Relaxed crystal structures

AlAsS3 (C2/m), relaxed in optB86b-vdW:
{"group": "C2/m", "cell": {"a": 13.169, "b": 3.424, "c": 11.892, "beta": 126.88}, "sites": [["Al", "4i", 0.2397, 0, 0.3815], ["As", "4i", 0.293, 0, 0.8911], ["S", "4i", 0.1218, 0, 0.4711], ["S", "4i", 0.3485, 0, 0.2544], ["S", "4i", 0.4013, 0, 0.7994]]}

YAl15As16S48 (Cm), relaxed in optB86b-vdW:
{"group": "Cm", "cell": {"a": 22.568, "b": 13.77, "c": 13.186, "beta": 122.08}, "sites": [["Y", "2a", 0, 0, 0], ["Al", "2a", 0.1287, 0, 0.7267], ["Al", "2a", 0.5131, 0, 0.0122], ["Al", "2a", 0.6279, 0, 0.7248], ["Al", "4b", 0.0112, 0.3748, 0.5088], ["Al", "4b", 0.0119, 0.1247, 0.5102], ["Al", "4b", 0.0122, 0.2541, 0.0097], ["Al", "4b", 0.1284, 0.2498, 0.7254], ["Al", "4b", 0.1314, 0.126, 0.2275], ["Al", "4b", 0.1307, 0.375, 0.2255], ["As", "2a", 0.2674, 0, 0.4639], ["As", "2a", 0.3762, 0, 0.2696], ["As", "2a", 0.7656, 0, 0.461], ["As", "2a", 0.8766, 0, 0.2686], ["As", "4b", 0.2634, 0.3764, 0.9633], ["As", "4b", 0.2646, 0.1256, 0.9644], ["As", "4b", 0.2676, 0.2519, 0.4656], ["As", "4b", 0.3671, 0.3661, 0.7631], ["As", "4b", 0.3764, 0.2503, 0.2695], ["As", "4b", 0.3767, 0.1222, 0.7723], ["S", "2a", 0.0638, 0, 0.235], ["S", "2a", 0.0857, 0, 0.5208], ["S", "2a", 0.1922, 0, 0.9606], ["S", "2a", 0.2204, 0, 0.2641], ["S", "2a", 0.4209, 0, 0.4684], ["S", "2a", 0.4486, 0, 0.7714], ["S", "2a", 0.5581, 0, 0.219], ["S", "2a", 0.5845, 0, 0.5183], ["S", "2a", 0.6899, 0, 0.9585], ["S", "2a", 0.7199, 0, 0.2621], ["S", "2a", 0.9211, 0, 0.4676], ["S", "2a", 0.9312, 0, 0.7507], ["S", "4b", 0.0548, 0.1248, 0.7166], ["S", "4b", 0.0545, 0.3746, 0.7153], ["S", "4b", 0.0568, 0.2504, 0.2166], ["S", "4b", 0.085, 0.2498, 0.5189], ["S", "4b", 0.0857, 0.3767, 0.0181], ["S", "4b", 0.0885, 0.1337, 0.0212], ["S", "4b", 0.1923, 0.2505, 0.9612], ["S", "4b", 0.1936, 0.3753, 0.4595], ["S", "4b", 0.1964, 0.1261, 0.4635], ["S", "4b", 0.2176, 0.3758, 0.7638], ["S", "4b", 0.219, 0.1255, 0.7655], ["S", "4b", 0.2213, 0.2503, 0.2661], ["S", "4b", 0.4072, 0.3564, 0.9593], ["S", "4b", 0.4212, 0.2503, 0.4684], ["S", "4b", 0.4235, 0.1207, 0.9723], ["S", "4b", 0.4465, 0.2491, 0.7728], ["S", "4b", 0.449, 0.125, 0.2743], ["S", "4b", 0.4491, 0.375, 0.2734]]}

TlAl15As16S48 (Cm), relaxed in optB86b-vdW:
{"group": "Cm", "cell": {"a": 22.558, "b": 13.761, "c": 13.181, "beta": 122.07}, "sites": [["Tl", "2a", 0, 0, 0], ["Al", "2a", 0.1185, 0, 0.7187], ["Al", "2a", 0.5012, 0, 0.0032], ["Al", "2a", 0.618, 0, 0.7171], ["Al", "4b", 0, 0.2536, 0.0012], ["Al", "4b", 0.0012, 0.1246, 0.5022], ["Al", "4b", 0.0011, 0.3748, 0.501], ["Al", "4b", 0.1182, 0.2498, 0.7175], ["Al", "4b", 0.1191, 0.3752, 0.2173], ["Al", "4b", 0.1228, 0.1278, 0.2227], ["As", "2a", 0.2582, 0, 0.4556], ["As", "2a", 0.3659, 0, 0.2616], ["As", "2a", 0.7546, 0, 0.453], ["As", "2a", 0.8661, 0, 0.2608], ["As", "4b", 0.2544, 0.1254, 0.9565], ["As", "4b", 0.254, 0.3762, 0.9553], ["As", "4b", 0.2575, 0.2532, 0.4584], ["As", "4b", 0.3572, 0.3674, 0.755], ["As", "4b", 0.3659, 0.1233, 0.7631], ["As", "4b", 0.3662, 0.2503, 0.2614], ["S", "2a", 0.0559, 0, 0.231], ["S", "2a", 0.0751, 0, 0.5126], ["S", "2a", 0.1819, 0, 0.9527], ["S", "2a", 0.2117, 0, 0.2566], ["S", "2a", 0.4108, 0, 0.4607], ["S", "2a", 0.4383, 0, 0.765], ["S", "2a", 0.5462, 0, 0.2103], ["S", "2a", 0.5743, 0, 0.5103], ["S", "2a", 0.6807, 0, 0.9511], ["S", "2a", 0.7082, 0, 0.2536], ["S", "2a", 0.9104, 0, 0.4597], ["S", "2a", 0.9203, 0, 0.7418], ["S", "4b", 0.0446, 0.1248, 0.7089], ["S", "4b", 0.0445, 0.3748, 0.7076], ["S", "4b", 0.0458, 0.2499, 0.2089], ["S", "4b", 0.0742, 0.3766, 0.0101], ["S", "4b", 0.0747, 0.2495, 0.511], ["S", "4b", 0.0805, 0.1375, 0.015], ["S", "4b", 0.1824, 0.2508, 0.9532], ["S", "4b", 0.1826, 0.3754, 0.4517], ["S", "4b", 0.1868, 0.1262, 0.4557], ["S", "4b", 0.2077, 0.3756, 0.7557], ["S", "4b", 0.2087, 0.1254, 0.7574], ["S", "4b", 0.2111, 0.2516, 0.2586], ["S", "4b", 0.4014, 0.3624, 0.9532], ["S", "4b", 0.4113, 0.1219, 0.9629], ["S", "4b", 0.4108, 0.2501, 0.4605], ["S", "4b", 0.4364, 0.2497, 0.7646], ["S", "4b", 0.4386, 0.1252, 0.266], ["S", "4b", 0.4389, 0.3752, 0.2657]]}

Al17As15S48 (Cm), no spin, relaxed in optB86b-vdW:
{"group": "Cm", "cell": {"a": 22.411, "b": 13.719, "c": 13.273, "beta": 122.3}, "sites": [["Al", "2a", 0.0053, 0, -0.0011], ["Al", "2a", 0.1208, 0, 0.7124], ["Al", "2a", 0.5, 0, 0], ["Al", "2a", 0.6215, 0, 0.7186], ["Al", "4b", 0.0012, 0.2506, -0.0018], ["Al", "4b", -0.0028, 0.1244, 0.503], ["Al", "4b", -0.0032, 0.3757, 0.5189], ["Al", "4b", 0.1213, 0.2488, 0.7149], ["Al", "4b", 0.1131, 0.3778, 0.2184], ["Al", "4b", 0.1139, 0.1357, 0.2152], ["As", "2a", 0.2634, 0, 0.4583], ["Al", "2a", 0.3483, 0, 0.2965], ["As", "2a", 0.7487, 0, 0.4607], ["As", "2a", 0.8623, 0, 0.2668], ["As", "4b", 0.263, 0.1249, 0.9472], ["As", "4b", 0.2609, 0.3754, 0.9519], ["As", "4b", 0.2515, 0.2535, 0.458], ["As", "4b", 0.3687, 0.376, 0.7591], ["As", "4b", 0.3675, 0.1249, 0.757], ["As", "4b", 0.3506, 0.2621, 0.2704], ["S", "2a", 0.0505, 0, 0.2068], ["S", "2a", 0.0699, 0, 0.5057], ["S", "2a", 0.1933, 0, 0.9545], ["S", "2a", 0.2348, 0, 0.2656], ["S", "2a", 0.4138, 0, 0.4944], ["S", "2a", 0.444, 0, 0.7736], ["S", "2a", 0.5363, 0, 0.2028], ["S", "2a", 0.5649, 0, 0.5075], ["S", "2a", 0.6893, 0, 0.9534], ["S", "2a", 0.7058, 0, 0.2634], ["S", "2a", 0.9068, 0, 0.4661], ["S", "2a", 0.9433, 0, 0.7659], ["S", "4b", 0.0487, 0.1242, 0.7119], ["S", "4b", 0.0527, 0.373, 0.7245], ["S", "4b", 0.0372, 0.2523, 0.2021], ["S", "4b", 0.0767, 0.376, 0.0163], ["S", "4b", 0.0665, 0.254, 0.5057], ["S", "4b", 0.0797, 0.1271, 0.0156], ["S", "4b", 0.1922, 0.2483, 0.9554], ["S", "4b", 0.1744, 0.3743, 0.4511], ["S", "4b", 0.182, 0.1195, 0.4427], ["S", "4b", 0.2108, 0.3753, 0.7514], ["S", "4b", 0.2081, 0.1254, 0.7439], ["S", "4b", 0.2055, 0.2522, 0.2594], ["S", "4b", 0.4129, 0.3764, 0.957], ["S", "4b", 0.4084, 0.1263, 0.9533], ["S", "4b", 0.4074, 0.2498, 0.4725], ["S", "4b", 0.4424, 0.2502, 0.7673], ["S", "4b", 0.3888, 0.1224, 0.2302], ["S", "4b", 0.4334, 0.3737, 0.2729]]}

Al15As17S48 (Cm), no spin, relaxed in optB86b-vdW:
{"group": "Cm", "cell": {"a": 22.558, "b": 13.731, "c": 13.159, "beta": 122.29}, "sites": [["As", "2a", 0, 0, 0], ["Al", "2a", 0.1185, 0, 0.7141], ["Al", "2a", 0.5008, 0, -0.0005], ["Al", "2a", 0.6171, 0, 0.7151], ["Al", "4b", -0.0032, 0.2515, -0.0008], ["Al", "4b", -0.0003, 0.1251, 0.4982], ["Al", "4b", -0.0006, 0.375, 0.4984], ["Al", "4b", 0.1177, 0.25, 0.7143], ["Al", "4b", 0.1186, 0.3752, 0.2161], ["Al", "4b", 0.1209, 0.1276, 0.2209], ["As", "2a", 0.2555, 0, 0.4561], ["As", "2a", 0.3635, 0, 0.2585], ["As", "2a", 0.7554, 0, 0.4538], ["As", "2a", 0.8636, 0, 0.2581], ["As", "4b", 0.255, 0.1255, 0.9526], ["As", "4b", 0.2533, 0.3761, 0.9539], ["As", "4b", 0.2557, 0.251, 0.457], ["As", "4b", 0.3603, 0.3711, 0.7591], ["As", "4b", 0.3654, 0.1241, 0.7602], ["As", "4b", 0.3636, 0.25, 0.2585], ["S", "2a", 0.0477, 0, 0.2116], ["S", "2a", 0.073, 0, 0.5058], ["S", "2a", 0.1828, 0, 0.9493], ["S", "2a", 0.2089, 0, 0.2558], ["S", "2a", 0.4088, 0, 0.4583], ["S", "2a", 0.4374, 0, 0.7618], ["S", "2a", 0.5455, 0, 0.2077], ["S", "2a", 0.5727, 0, 0.5072], ["S", "2a", 0.6796, 0, 0.9494], ["S", "2a", 0.7083, 0, 0.2533], ["S", "2a", 0.9093, 0, 0.4581], ["S", "2a", 0.9277, 0, 0.7493], ["S", "4b", 0.0449, 0.1245, 0.7058], ["S", "4b", 0.0437, 0.3745, 0.7055], ["S", "4b", 0.0453, 0.2502, 0.2085], ["S", "4b", 0.0734, 0.3731, 0.0086], ["S", "4b", 0.073, 0.2502, 0.5067], ["S", "4b", 0.0744, 0.1272, 0.0112], ["S", "4b", 0.1819, 0.2491, 0.9501], ["S", "4b", 0.1826, 0.3754, 0.4513], ["S", "4b", 0.1829, 0.1254, 0.4524], ["S", "4b", 0.2071, 0.3759, 0.7539], ["S", "4b", 0.2084, 0.1255, 0.7526], ["S", "4b", 0.2096, 0.2504, 0.2565], ["S", "4b", 0.4011, 0.3603, 0.9554], ["S", "4b", 0.4106, 0.1203, 0.9605], ["S", "4b", 0.4092, 0.2502, 0.4585], ["S", "4b", 0.4365, 0.2503, 0.7648], ["S", "4b", 0.4361, 0.1249, 0.2627], ["S", "4b", 0.4362, 0.3748, 0.2624]]}

Al16As15PS48 (Cm), relaxed in optB86b-vdW:
{"group": "Cm", "cell": {"a": 22.534, "b": 13.675, "c": 13.16, "beta": 122.41}, "sites": [["Al", "2a", 0, 0, 0], ["Al", "2a", 0.119, 0, 0.7166], ["Al", "2a", 0.4992, 0, 0.9985], ["Al", "2a", 0.6184, 0, 0.7166], ["Al", "4b", 0.0001, 0.1245, 0.5003], ["Al", "4b", 0.117, 0.3751, 0.2154], ["Al", "4b", 0.1185, 0.1252, 0.2173], ["Al", "4b", 0.1187, 0.25, 0.7166], ["Al", "4b", 0.4995, 0.1253, 0.5005], ["Al", "4b", 0.4997, 0.2503, 0.9995], ["As", "2a", 0.2553, 0, 0.457], ["As", "2a", 0.3631, 0, 0.2605], ["As", "2a", 0.8635, 0, 0.2616], ["As", "4b", 0.2552, 0.1251, 0.9566], ["As", "4b", 0.255, 0.2532, 0.4566], ["As", "4b", 0.2552, 0.375, 0.9565], ["As", "4b", 0.3633, 0.2501, 0.2606], ["As", "4b", 0.3635, 0.1253, 0.7591], ["As", "4b", 0.3637, 0.3755, 0.7586], ["P", "2a", 0.7469, 0, 0.4499], ["S", "2a", 0.0449, 0, 0.2081], ["S", "2a", 0.0741, 0, 0.5089], ["S", "2a", 0.1825, 0, 0.9528], ["S", "2a", 0.209, 0, 0.2569], ["S", "2a", 0.4091, 0, 0.4608], ["S", "2a", 0.4363, 0, 0.7634], ["S", "2a", 0.5433, 0, 0.2059], ["S", "2a", 0.5728, 0, 0.5086], ["S", "2a", 0.6828, 0, 0.9536], ["S", "2a", 0.7097, 0, 0.2631], ["S", "2a", 0.9102, 0, 0.4618], ["S", "2a", 0.9369, 0, 0.7638], ["S", "4b", 0.0441, 0.2499, 0.2073], ["S", "4b", 0.0453, 0.1249, 0.7082], ["S", "4b", 0.045, 0.3749, 0.7084], ["S", "4b", 0.0734, 0.2502, 0.5087], ["S", "4b", 0.074, 0.1251, 0.0096], ["S", "4b", 0.0735, 0.3752, 0.0088], ["S", "4b", 0.1812, 0.3804, 0.4512], ["S", "4b", 0.1828, 0.1267, 0.4532], ["S", "4b", 0.1825, 0.25, 0.9529], ["S", "4b", 0.2084, 0.2512, 0.2565], ["S", "4b", 0.2093, 0.1251, 0.7564], ["S", "4b", 0.2088, 0.3752, 0.756], ["S", "4b", 0.4092, 0.1251, 0.9592], ["S", "4b", 0.4094, 0.2501, 0.4609], ["S", "4b", 0.4094, 0.3751, 0.9591], ["S", "4b", 0.4358, 0.125, 0.2642], ["S", "4b", 0.4359, 0.375, 0.264], ["S", "4b", 0.4366, 0.2501, 0.7636]]}

Al16SbAs15S48 (Cm), relaxed in optB86b-vdW:
{"group": "Cm", "cell": {"a": 22.549, "b": 13.725, "c": 13.194, "beta": 122.36}, "sites": [["Al", "2a", 0, 0, 0], ["Al", "2a", 0.1176, 0, 0.7144], ["Al", "2a", 0.4994, 0, 0.9988], ["Al", "2a", 0.6172, 0, 0.7145], ["Al", "4b", 0.1173, 0.25, 0.7145], ["Al", "4b", 0.1176, 0.3752, 0.214], ["Al", "4b", 0.1192, 0.125, 0.2156], ["Al", "4b", 0.4993, 0.1257, 0.4983], ["Al", "4b", 0.4994, 0.3752, 0.4981], ["Al", "4b", 0.4996, 0.2503, 0.9992], ["Sb", "2a", 0.2638, 0, 0.4654], ["As", "2a", 0.3635, 0, 0.2564], ["As", "2a", 0.7531, 0, 0.4537], ["As", "2a", 0.8633, 0, 0.2587], ["As", "4b", 0.2533, 0.1249, 0.9537], ["As", "4b", 0.2531, 0.2538, 0.4546], ["As", "4b", 0.2534, 0.375, 0.9538], ["As", "4b", 0.3633, 0.2499, 0.2583], ["As", "4b", 0.3632, 0.3753, 0.76], ["As", "4b", 0.3636, 0.125, 0.7609], ["S", "2a", 0.0456, 0, 0.2073], ["S", "2a", 0.0733, 0, 0.5074], ["S", "2a", 0.1802, 0, 0.9483], ["S", "2a", 0.2077, 0, 0.2481], ["S", "2a", 0.4088, 0, 0.4563], ["S", "2a", 0.4368, 0, 0.7658], ["S", "2a", 0.5439, 0, 0.2054], ["S", "2a", 0.5724, 0, 0.5073], ["S", "2a", 0.6807, 0, 0.9498], ["S", "2a", 0.7078, 0, 0.2539], ["S", "2a", 0.909, 0, 0.4583], ["S", "2a", 0.9357, 0, 0.7634], ["S", "4b", 0.0438, 0.125, 0.7051], ["S", "4b", 0.0435, 0.375, 0.7052], ["S", "4b", 0.0447, 0.2498, 0.206], ["S", "4b", 0.0729, 0.1252, 0.0073], ["S", "4b", 0.0728, 0.2501, 0.5074], ["S", "4b", 0.0727, 0.375, 0.007], ["S", "4b", 0.1801, 0.3772, 0.4494], ["S", "4b", 0.1808, 0.1312, 0.4509], ["S", "4b", 0.1807, 0.25, 0.9497], ["S", "4b", 0.208, 0.1252, 0.7542], ["S", "4b", 0.2076, 0.3751, 0.7542], ["S", "4b", 0.2085, 0.2513, 0.255], ["S", "4b", 0.4091, 0.1252, 0.9601], ["S", "4b", 0.4087, 0.2498, 0.4578], ["S", "4b", 0.4092, 0.3752, 0.9597], ["S", "4b", 0.4363, 0.1253, 0.2625], ["S", "4b", 0.4356, 0.2501, 0.7634], ["S", "4b", 0.436, 0.375, 0.2629]]}

InAl15As16S48 (Cm), relaxed in optB86b-vdW:
{"group": "Cm", "cell": {"a": 22.547, "b": 13.744, "c": 13.172, "beta": 122.15}, "sites": [["In", "2a", 0, 0, 0], ["Al", "2a", 0.1196, 0, 0.7191], ["Al", "2a", 0.5021, 0, 0.0033], ["Al", "2a", 0.6193, 0, 0.7179], ["Al", "4b", 0.0019, 0.1247, 0.5025], ["Al", "4b", 0.0015, 0.2527, 0.0018], ["Al", "4b", 0.0017, 0.3748, 0.5017], ["Al", "4b", 0.1194, 0.2499, 0.7182], ["Al", "4b", 0.12, 0.3752, 0.2183], ["Al", "4b", 0.1225, 0.1269, 0.2217], ["As", "2a", 0.258, 0, 0.4572], ["As", "2a", 0.3662, 0, 0.2623], ["As", "2a", 0.7554, 0, 0.4557], ["As", "2a", 0.8663, 0, 0.2617], ["As", "4b", 0.2553, 0.3759, 0.9565], ["As", "4b", 0.2557, 0.1253, 0.9574], ["As", "4b", 0.2576, 0.2522, 0.4592], ["As", "4b", 0.3605, 0.3696, 0.7566], ["As", "4b", 0.3663, 0.2502, 0.2621], ["As", "4b", 0.3666, 0.1236, 0.7629], ["S", "2a", 0.0535, 0, 0.225], ["S", "2a", 0.0757, 0, 0.5124], ["S", "2a", 0.1832, 0, 0.9537], ["S", "2a", 0.212, 0, 0.2579], ["S", "2a", 0.4115, 0, 0.4617], ["S", "2a", 0.4391, 0, 0.7653], ["S", "2a", 0.5468, 0, 0.2105], ["S", "2a", 0.5751, 0, 0.5107], ["S", "2a", 0.6822, 0, 0.9525], ["S", "2a", 0.7097, 0, 0.2563], ["S", "2a", 0.9112, 0, 0.4611], ["S", "2a", 0.9274, 0, 0.75], ["S", "4b", 0.0459, 0.1249, 0.7096], ["S", "4b", 0.0464, 0.25, 0.2093], ["S", "4b", 0.0458, 0.3749, 0.7087], ["S", "4b", 0.0753, 0.2497, 0.5112], ["S", "4b", 0.0754, 0.3764, 0.011], ["S", "4b", 0.0797, 0.1338, 0.0143], ["S", "4b", 0.1832, 0.3752, 0.4531], ["S", "4b", 0.1835, 0.2506, 0.9541], ["S", "4b", 0.1862, 0.1258, 0.4559], ["S", "4b", 0.2092, 0.3754, 0.7567], ["S", "4b", 0.2099, 0.1253, 0.758], ["S", "4b", 0.2115, 0.2511, 0.2594], ["S", "4b", 0.4045, 0.3655, 0.9554], ["S", "4b", 0.4115, 0.2501, 0.4616], ["S", "4b", 0.412, 0.1227, 0.9627], ["S", "4b", 0.4377, 0.2496, 0.7649], ["S", "4b", 0.4389, 0.1251, 0.2664], ["S", "4b", 0.439, 0.3752, 0.2661]]}

GaAl16As15S48 (Cm), relaxed in optB86b-vdW:
{"group": "Cm", "cell": {"a": 22.521, "b": 13.702, "c": 13.352, "beta": 122.62}, "sites": [["Ga", "2a", 0, 0, 0], ["Al", "2a", 0.1142, 0, 0.7085], ["Al", "2a", 0.2349, 0, 0.4309], ["Al", "2a", 0.6156, 0, 0.7077], ["Al", "2a", 0.7332, 0, 0.4228], ["Al", "4b", 0.111, 0.375, 0.2132], ["Al", "4b", 0.1128, 0.1254, 0.2307], ["Al", "4b", 0.1151, 0.2505, 0.7084], ["Al", "4b", 0.2281, 0.1246, 0.9263], ["Al", "4b", 0.2305, 0.375, 0.9245], ["Al", "4b", 0.2343, 0.2513, 0.4267], ["As", "2a", 0.3629, 0, 0.1682], ["As", "2a", 0.4745, 0, 0.9777], ["As", "2a", 0.8649, 0, 0.1657], ["As", "4b", 0.3635, 0.2494, 0.1677], ["As", "4b", 0.3735, 0.1252, 0.6621], ["As", "4b", 0.3748, 0.3752, 0.6561], ["As", "4b", 0.469, 0.2433, 0.976], ["As", "4b", 0.4796, 0.1249, 0.4666], ["As", "4b", 0.4796, 0.3749, 0.4651], ["S", "2a", 0.0227, 0, 0.1829], ["S", "2a", 0.0539, 0, 0.475], ["S", "2a", 0.152, 0, 0.911], ["S", "2a", 0.1803, 0, 0.2203], ["S", "2a", 0.3023, 0, 0.6638], ["S", "2a", 0.3195, 0, 0.9714], ["S", "2a", 0.5209, 0, 0.1765], ["S", "2a", 0.5533, 0, 0.4739], ["S", "2a", 0.6559, 0, 0.9111], ["S", "2a", 0.6833, 0, 0.2166], ["S", "2a", 0.8051, 0, 0.6627], ["S", "2a", 0.8235, 0, 0.9695], ["S", "4b", 0.0213, 0.2479, 0.1767], ["S", "4b", 0.0227, 0.1253, 0.6616], ["S", "4b", 0.0243, 0.1354, 0.9359], ["S", "4b", 0.0239, 0.3752, 0.6637], ["S", "4b", 0.0461, 0.3759, 0.9812], ["S", "4b", 0.0535, 0.2505, 0.4741], ["S", "4b", 0.1543, 0.2513, 0.9112], ["S", "4b", 0.161, 0.3756, 0.4206], ["S", "4b", 0.1643, 0.1261, 0.4329], ["S", "4b", 0.1817, 0.2466, 0.2184], ["S", "4b", 0.1898, 0.1246, 0.7237], ["S", "4b", 0.1904, 0.3747, 0.7211], ["S", "4b", 0.2889, 0.1251, 0.1595], ["S", "4b", 0.2901, 0.3761, 0.157], ["S", "4b", 0.3035, 0.2519, 0.6626], ["S", "4b", 0.3207, 0.249, 0.9713], ["S", "4b", 0.3213, 0.3749, 0.4554], ["S", "4b", 0.323, 0.1247, 0.4624]]}

BiAl15As16S48 (Cm), relaxed in optB86b-vdW:
{"group": "Cm", "cell": {"a": 22.573, "b": 13.806, "c": 13.188, "beta": 122.06}, "sites": [["Bi", "2a", 0, 0, 0], ["Al", "2a", 0.1274, 0, 0.7215], ["Al", "2a", 0.5121, 0, 0.0077], ["Al", "2a", 0.6257, 0, 0.7203], ["Al", "4b", 0.0079, 0.2557, 0.005], ["Al", "4b", 0.0099, 0.3748, 0.5038], ["Al", "4b", 0.0106, 0.1248, 0.5053], ["Al", "4b", 0.1266, 0.2495, 0.7203], ["Al", "4b", 0.1292, 0.3752, 0.2212], ["Al", "4b", 0.1318, 0.1283, 0.227], ["As", "2a", 0.267, 0, 0.4587], ["As", "2a", 0.3749, 0, 0.2646], ["As", "2a", 0.7655, 0, 0.4543], ["As", "2a", 0.8753, 0, 0.2641], ["As", "4b", 0.2611, 0.377, 0.9591], ["As", "4b", 0.2634, 0.1258, 0.9583], ["As", "4b", 0.2673, 0.2525, 0.4615], ["As", "4b", 0.3612, 0.3603, 0.759], ["As", "4b", 0.3753, 0.2503, 0.2644], ["As", "4b", 0.3764, 0.1214, 0.7681], ["S", "2a", 0.065, 0, 0.2357], ["S", "2a", 0.0842, 0, 0.5153], ["S", "2a", 0.1914, 0, 0.9547], ["S", "2a", 0.2194, 0, 0.2591], ["S", "2a", 0.4193, 0, 0.4632], ["S", "2a", 0.4483, 0, 0.7673], ["S", "2a", 0.557, 0, 0.215], ["S", "2a", 0.583, 0, 0.5138], ["S", "2a", 0.6868, 0, 0.953], ["S", "2a", 0.7176, 0, 0.2545], ["S", "2a", 0.9184, 0, 0.7376], ["S", "2a", 0.9199, 0, 0.4629], ["S", "4b", 0.0526, 0.3742, 0.7099], ["S", "4b", 0.0535, 0.1245, 0.7115], ["S", "4b", 0.0556, 0.2508, 0.2136], ["S", "4b", 0.0836, 0.2499, 0.514], ["S", "4b", 0.0839, 0.3753, 0.0139], ["S", "4b", 0.0864, 0.1354, 0.0182], ["S", "4b", 0.1906, 0.2496, 0.9555], ["S", "4b", 0.1935, 0.3758, 0.455], ["S", "4b", 0.196, 0.1266, 0.459], ["S", "4b", 0.2156, 0.3765, 0.7597], ["S", "4b", 0.2175, 0.1257, 0.7596], ["S", "4b", 0.2203, 0.2509, 0.2614], ["S", "4b", 0.4029, 0.3483, 0.9549], ["S", "4b", 0.4198, 0.2503, 0.4633], ["S", "4b", 0.4222, 0.1178, 0.9683], ["S", "4b", 0.4447, 0.2493, 0.77], ["S", "4b", 0.4477, 0.125, 0.2696], ["S", "4b", 0.4479, 0.3751, 0.2691]]}

Al16BAs15S48 (Cm), relaxed in optB86b-vdW:
{"group": "Cm", "cell": {"a": 22.555, "b": 13.639, "c": 13.283, "beta": 122.58}, "sites": [["Al", "2a", 0, 0, 0], ["Al", "2a", 0.1184, 0, 0.7141], ["Al", "2a", 0.4967, 0, 0.9898], ["Al", "2a", 0.6181, 0, 0.7136], ["Al", "4b", 0.0019, 0.1243, 0.4984], ["Al", "4b", 0.0023, 0.375, 0.4972], ["Al", "4b", 0.1168, 0.3762, 0.1971], ["Al", "4b", 0.1181, 0.2498, 0.7138], ["Al", "4b", 0.1211, 0.1255, 0.2129], ["Al", "4b", 0.4989, 0.2507, 0.9959], ["B", "2a", 0.7132, 0, 0.41], ["As", "2a", 0.2588, 0, 0.4477], ["As", "2a", 0.3668, 0, 0.2552], ["As", "2a", 0.8663, 0, 0.2592], ["As", "4b", 0.2542, 0.1251, 0.9551], ["As", "4b", 0.2541, 0.3748, 0.9565], ["As", "4b", 0.26, 0.257, 0.4443], ["As", "4b", 0.3603, 0.375, 0.7619], ["As", "4b", 0.3605, 0.126, 0.7564], ["As", "4b", 0.3666, 0.2497, 0.2559], ["S", "2a", 0.0484, 0, 0.2073], ["S", "2a", 0.0767, 0, 0.5094], ["S", "2a", 0.1811, 0, 0.9493], ["S", "2a", 0.2111, 0, 0.2486], ["S", "2a", 0.411, 0, 0.4533], ["S", "2a", 0.4321, 0, 0.7573], ["S", "2a", 0.5451, 0, 0.1974], ["S", "2a", 0.5766, 0, 0.5087], ["S", "2a", 0.6815, 0, 0.9521], ["S", "2a", 0.7102, 0, 0.2695], ["S", "2a", 0.9109, 0, 0.457], ["S", "2a", 0.9306, 0, 0.7589], ["S", "4b", 0.044, 0.1249, 0.7035], ["S", "4b", 0.0437, 0.3751, 0.7021], ["S", "4b", 0.0485, 0.2527, 0.205], ["S", "4b", 0.0703, 0.3752, 0.9948], ["S", "4b", 0.0728, 0.1247, 0.0048], ["S", "4b", 0.0762, 0.2495, 0.5089], ["S", "4b", 0.1807, 0.2495, 0.9493], ["S", "4b", 0.1873, 0.1291, 0.4437], ["S", "4b", 0.2023, 0.388, 0.4757], ["S", "4b", 0.2093, 0.1251, 0.7567], ["S", "4b", 0.2088, 0.2547, 0.2447], ["S", "4b", 0.2093, 0.3753, 0.7582], ["S", "4b", 0.4087, 0.1253, 0.9562], ["S", "4b", 0.4107, 0.2495, 0.4539], ["S", "4b", 0.4109, 0.375, 0.9629], ["S", "4b", 0.4326, 0.2515, 0.7596], ["S", "4b", 0.4394, 0.3758, 0.263], ["S", "4b", 0.4402, 0.1252, 0.2618]]}
